Relaxed surfaces of Ba2In2O5 (Ima2)

Miller indices refer to the conventional cell with roughly a = 16.8 Å, b = 6.2 Å, c = 6.0 Å. A slab's termination, or an adsorbate's site, needn't be the most stable one. Unless it was free, the lattice is the bulk crystal's, which may come from another functional.

A (010) slab (12 Ba, 12 In and 30 O atoms), relaxed in r2SCAN:
54
Lattice="5.9826 0 0 0 16.7088 0 0 0 24.9528" pbc="T T F"
O 1.657 0.006 8.198
O 1.657 8.348 8.198
O 2.231 12.532 8.906
O 5.627 2.288 9.23
O 5.627 6.067 9.23
In 0.259 12.532 9.192
Ba 2.963 1.863 9.307
Ba 2.963 6.492 9.307
Ba 2.981 10.217 9.402
Ba 2.981 14.846 9.402
In 0.122 0.15 9.479
In 0.122 8.205 9.479
O 5.669 10.648 9.63
O 5.669 14.416 9.63
In 0.071 4.177 9.848
O 2.137 4.177 10.281
O 4.491 0.12 10.861
O 4.491 8.234 10.861
O 1.508 0.244 11.046
O 1.508 8.111 11.046
O 5.2 4.177 11.771
O 2.854 10.633 12.1
O 2.854 14.43 12.1
In 3.141 4.177 12.156
Ba 0.012 10.186 12.327
Ba 0.012 14.878 12.327
In 3.015 0 12.476
In 3.015 8.354 12.476
Ba 0.012 1.831 12.626
Ba 0.012 6.523 12.626
In 3.141 12.532 12.797
O 2.854 2.278 12.853
O 2.854 6.076 12.853
O 5.2 12.532 13.182
O 1.508 8.598 13.907
O 1.508 16.465 13.907
O 4.491 8.475 14.092
O 4.491 16.588 14.092
O 2.137 12.532 14.672
In 0.071 12.532 15.105
O 5.669 2.293 15.322
O 5.669 6.061 15.322
In 0.122 8.504 15.474
In 0.122 16.559 15.474
Ba 2.981 1.862 15.551
Ba 2.981 6.492 15.551
Ba 2.963 10.217 15.646
Ba 2.963 14.846 15.646
O 5.627 10.642 15.723
O 5.627 14.421 15.723
In 0.259 4.177 15.761
O 2.231 4.177 16.047
O 1.657 8.361 16.755
O 1.657 16.703 16.755

A (010) slab with H added as an adsorbate (12 Ba, 1 H, 12 In and 30 O atoms, net moment 0.3 μB), relaxed in r2SCAN with the first 34 atoms held:
55
Lattice="5.9826 0 0 0 16.7088 0 0 0 24.9528" pbc="T T F"
O 1.657 0.006 6.948
O 1.657 8.348 6.948
O 2.231 12.532 7.656
In 0.259 12.532 7.942
O 5.627 2.288 7.98
O 5.627 6.067 7.98
Ba 2.963 1.863 8.057
Ba 2.963 6.492 8.057
In 0.122 0.15 8.229
In 0.122 8.205 8.229
Ba 2.981 10.217 8.152
Ba 2.981 14.846 8.152
O 5.669 10.648 8.38
O 5.669 14.416 8.38
In 0.071 4.177 8.598
O 2.137 4.177 9.031
O 4.491 0.12 9.611
O 4.491 8.234 9.611
O 1.508 0.244 9.796
O 1.508 8.111 9.796
O 5.2 4.177 10.521
In 3.141 4.177 10.906
O 2.854 10.633 10.85
O 2.854 14.43 10.85
Ba 0.012 10.186 11.077
Ba 0.012 14.878 11.077
In 3.015 0 11.226
In 3.015 8.354 11.226
Ba 0.012 1.831 11.376
Ba 0.012 6.523 11.376
In 3.141 12.532 11.547
O 2.854 2.278 11.603
O 2.854 6.076 11.603
O 5.2 12.532 11.932
O 1.494 8.594 12.652
O 4.509 16.531 12.73
O 4.487 8.49 12.822
O 1.589 16.506 12.816
O 2.148 12.566 13.429
In 0.083 12.528 13.863
O 5.707 6.13 14.107
Ba 3.008 1.924 14.235
O 5.723 2.069 14.229
In 0.13 8.44 14.239
In 0.075 16.606 14.224
Ba 2.969 6.45 14.291
Ba 3.038 14.806 14.262
Ba 2.97 10.182 14.371
O 5.655 10.643 14.484
O 5.679 14.472 14.498
O 2.151 4.123 14.732
In 0.14 4.162 14.696
O 1.71 8.356 15.499
O 1.698 16.644 15.699
H 1.394 16.702 16.609

A (010) slab with H added as an adsorbate (12 Ba, 1 H, 12 In and 30 O atoms, net moment 1 μB), relaxed in r2SCAN with the first 34 atoms held:
55
Lattice="5.9826 0 0 0 16.7088 0 0 0 24.9528" pbc="T T F"
O 1.657 0.006 6.948
O 1.657 8.348 6.948
O 2.231 12.532 7.656
In 0.259 12.532 7.942
O 5.627 2.288 7.98
O 5.627 6.067 7.98
Ba 2.963 1.863 8.057
Ba 2.963 6.492 8.057
In 0.122 0.15 8.229
In 0.122 8.205 8.229
Ba 2.981 10.217 8.152
Ba 2.981 14.846 8.152
O 5.669 10.648 8.38
O 5.669 14.416 8.38
In 0.071 4.177 8.598
O 2.137 4.177 9.031
O 4.491 0.12 9.611
O 4.491 8.234 9.611
O 1.508 0.244 9.796
O 1.508 8.111 9.796
O 5.2 4.177 10.521
In 3.141 4.177 10.906
O 2.854 10.633 10.85
O 2.854 14.43 10.85
Ba 0.012 10.186 11.077
Ba 0.012 14.878 11.077
In 3.015 0 11.226
In 3.015 8.354 11.226
Ba 0.012 1.831 11.376
Ba 0.012 6.523 11.376
In 3.141 12.532 11.547
O 2.854 2.278 11.603
O 2.854 6.076 11.603
O 5.2 12.532 11.932
O 1.493 8.581 12.648
O 1.479 16.502 12.652
O 4.486 8.536 12.788
O 4.491 16.589 12.795
O 2.131 12.545 13.418
In 0.076 12.496 13.849
O 5.651 6.325 14.164
In 0.129 8.501 14.242
In 0.114 16.442 14.239
Ba 2.886 1.897 14.321
Ba 2.949 6.496 14.252
Ba 2.978 10.209 14.384
Ba 2.98 14.842 14.382
O 5.641 10.628 14.515
O 5.601 14.376 14.5
O 5.621 1.912 14.584
O 1.99 4.19 14.795
In 0.103 4.636 15.267
H 0.094 1.917 15.437
O 1.733 8.363 15.488
O 1.701 16.69 15.496

A (010) slab (12 Ba, 12 In and 30 O atoms), relaxed in HSE06+D4 with the first 34 atoms held:
54
Lattice="5.9826 0 0 0 16.7088 0 0 0 24.9528" pbc="T T F"
O 1.657 0.006 6.948
O 1.657 8.348 6.948
O 2.231 12.532 7.656
In 0.259 12.532 7.942
O 5.627 2.288 7.98
O 5.627 6.067 7.98
Ba 2.963 1.863 8.057
Ba 2.963 6.492 8.057
In 0.122 0.15 8.229
In 0.122 8.205 8.229
Ba 2.981 10.217 8.152
Ba 2.981 14.846 8.152
O 5.669 10.648 8.38
O 5.669 14.416 8.38
In 0.071 4.177 8.598
O 2.137 4.177 9.031
O 4.491 0.12 9.611
O 4.491 8.234 9.611
O 1.508 0.244 9.796
O 1.508 8.111 9.796
O 5.2 4.177 10.521
In 3.141 4.177 10.906
O 2.854 10.633 10.85
O 2.854 14.43 10.85
Ba 0.012 10.186 11.077
Ba 0.012 14.878 11.077
In 3.015 0 11.226
In 3.015 8.354 11.226
Ba 0.012 1.831 11.376
Ba 0.012 6.523 11.376
In 3.141 12.532 11.547
O 2.854 2.278 11.603
O 2.854 6.076 11.603
O 5.2 12.532 11.932
O 1.496 8.623 12.624
O 1.496 16.44 12.624
O 4.491 8.477 12.835
O 4.491 16.586 12.835
O 2.14 12.532 13.414
In 0.082 12.532 13.834
O 5.652 2.315 14.028
O 5.652 6.039 14.028
In 0.132 8.532 14.191
In 0.132 16.531 14.191
Ba 2.996 1.873 14.271
Ba 2.996 6.482 14.271
Ba 2.976 10.211 14.355
O 5.613 10.653 14.449
O 5.613 14.41 14.449
Ba 2.976 14.853 14.355
In 0.271 4.177 14.45
O 2.233 4.177 14.732
O 1.673 8.362 15.448
O 1.673 16.701 15.448

A (010) slab with H added as an adsorbate (12 Ba, 1 H, 12 In and 30 O atoms, net moment 1 μB), relaxed in HSE06+D4 with the first 34 atoms held:
55
Lattice="5.9826 0 0 0 16.7088 0 0 0 24.9528" pbc="T T F"
O 1.657 0.006 6.948
O 1.657 8.348 6.948
O 2.231 12.532 7.656
In 0.259 12.532 7.942
O 5.627 2.288 7.98
O 5.627 6.067 7.98
Ba 2.963 1.863 8.057
Ba 2.963 6.492 8.057
In 0.122 0.15 8.229
In 0.122 8.205 8.229
Ba 2.981 10.217 8.152
Ba 2.981 14.846 8.152
O 5.669 10.648 8.38
O 5.669 14.416 8.38
In 0.071 4.177 8.598
O 2.137 4.177 9.031
O 4.491 0.12 9.611
O 4.491 8.234 9.611
O 1.508 0.244 9.796
O 1.508 8.111 9.796
O 5.2 4.177 10.521
In 3.141 4.177 10.906
O 2.854 10.633 10.85
O 2.854 14.43 10.85
Ba 0.012 10.186 11.077
Ba 0.012 14.878 11.077
In 3.015 0 11.226
In 3.015 8.354 11.226
Ba 0.012 1.831 11.376
Ba 0.012 6.523 11.376
In 3.141 12.532 11.547
O 2.854 2.278 11.603
O 2.854 6.076 11.603
O 5.2 12.532 11.932
O 1.477 8.621 12.61
O 4.506 16.482 12.697
O 4.478 8.52 12.802
O 1.586 16.469 12.776
O 2.143 12.574 13.413
In 0.086 12.534 13.845
O 5.694 6.17 14.039
Ba 2.999 1.957 14.206
O 5.697 1.996 14.153
In 0.131 8.419 14.191
Ba 3.041 14.811 14.216
In 0.078 16.608 14.163
Ba 2.968 6.423 14.257
Ba 2.965 10.169 14.331
O 5.636 10.664 14.458
O 5.665 14.479 14.463
O 2.075 4.129 14.562
In 0.082 4.199 14.792
O 1.712 8.351 15.436
O 1.693 16.634 15.638
H 1.404 16.7 16.548

A (010) slab with H added as an adsorbate (12 Ba, 1 H, 12 In and 30 O atoms), relaxed in HSE06+D4 with the first 34 atoms held:
55
Lattice="5.9826 0 0 0 16.7088 0 0 0 24.9528" pbc="T T F"
O 1.657 0.006 6.948
O 1.657 8.348 6.948
O 2.231 12.532 7.656
In 0.259 12.532 7.942
O 5.627 2.288 7.98
O 5.627 6.067 7.98
Ba 2.963 1.863 8.057
Ba 2.963 6.492 8.057
In 0.122 0.15 8.229
In 0.122 8.205 8.229
Ba 2.981 10.217 8.152
Ba 2.981 14.846 8.152
O 5.669 10.648 8.38
O 5.669 14.416 8.38
In 0.071 4.177 8.598
O 2.137 4.177 9.031
O 4.491 0.12 9.611
O 4.491 8.234 9.611
O 1.508 0.244 9.796
O 1.508 8.111 9.796
O 5.2 4.177 10.521
In 3.141 4.177 10.906
O 2.854 10.633 10.85
O 2.854 14.43 10.85
Ba 0.012 10.186 11.077
Ba 0.012 14.878 11.077
In 3.015 0 11.226
In 3.015 8.354 11.226
Ba 0.012 1.831 11.376
Ba 0.012 6.523 11.376
In 3.141 12.532 11.547
O 2.854 2.278 11.603
O 2.854 6.076 11.603
O 5.2 12.532 11.932
O 1.488 8.616 12.627
O 4.515 16.55 12.717
O 4.491 8.471 12.832
O 1.582 16.506 12.808
O 2.159 12.555 13.425
In 0.096 12.529 13.845
O 5.684 6.046 14.064
Ba 3.046 1.904 14.195
O 5.725 2.145 14.174
In 0.143 8.493 14.213
Ba 3.055 14.811 14.226
In 0.077 16.595 14.223
Ba 2.999 6.456 14.261
Ba 2.991 10.185 14.342
In 0.248 4.141 14.495
O 5.634 10.651 14.461
O 5.669 14.456 14.469
O 2.228 4.123 14.723
O 1.721 8.351 15.45
O 1.741 16.659 15.656
H 1.467 16.702 16.573
